Relaxed crystal structures

WCo2Zn (Fm-3m), relaxed in r2SCAN:
{"group": "Fm-3m", "cell": {"a": 5.818}, "sites": [["Co", "8c", 0.25, 0.25, 0.25], ["Zn", "4a", 0, 0, 0], ["W", "4b", 0.5, 0.5, 0.5]]}

Co2Pt6B (Fm-3m), relaxed in r2SCAN:
{"group": "Fm-3m", "cell": {"a": 7.998}, "sites": [["Co", "8c", 0.25, 0.25, 0.25], ["Pt", "24e", 0.2576, 0, 0], ["B", "4a", 0, 0, 0]]}

LaCo7Hg2 (R3m), relaxed in r2SCAN:
{"group": "R3m", "cell": {"a": 5.162, "c": 19.937}, "sites": [["Co", "9b", 0.5075, 0.4925, 0], ["La", "3a", 0, 0, 0.072], ["Hg", "3a", 0, 0, 0.7919], ["Hg", "3a", 0, 0, 0.4567], ["Co", "3a", 0, 0, 0.2444], ["Co", "9b", 0.5017, 0.4983, 0.2386]]}

MoCo2Zn (Fm-3m), relaxed in r2SCAN:
{"group": "Fm-3m", "cell": {"a": 5.82}, "sites": [["Co", "8c", 0.25, 0.25, 0.25], ["Zn", "4a", 0, 0, 0], ["Mo", "4b", 0.5, 0.5, 0.5]]}

TaCoPtZn (F-43m), relaxed in r2SCAN:
{"group": "F-43m", "cell": {"a": 6.14}, "sites": [["Co", "4c", 0.25, 0.25, 0.25], ["Pt", "4d", 0.75, 0.75, 0.75], ["Zn", "4a", 0, 0, 0], ["Ta", "4b", 0.5, 0.5, 0.5]]}

HfCoAuZn (I-4m2), relaxed in r2SCAN:
{"group": "I-4m2", "cell": {"a": 4.4, "c": 6.516}, "sites": [["Hf", "2a", 0, 0, 0], ["Co", "2c", 0, 0.5, 0.25], ["Au", "2d", 0, 0.5, 0.75], ["Zn", "2b", 0, 0, 0.5]]}
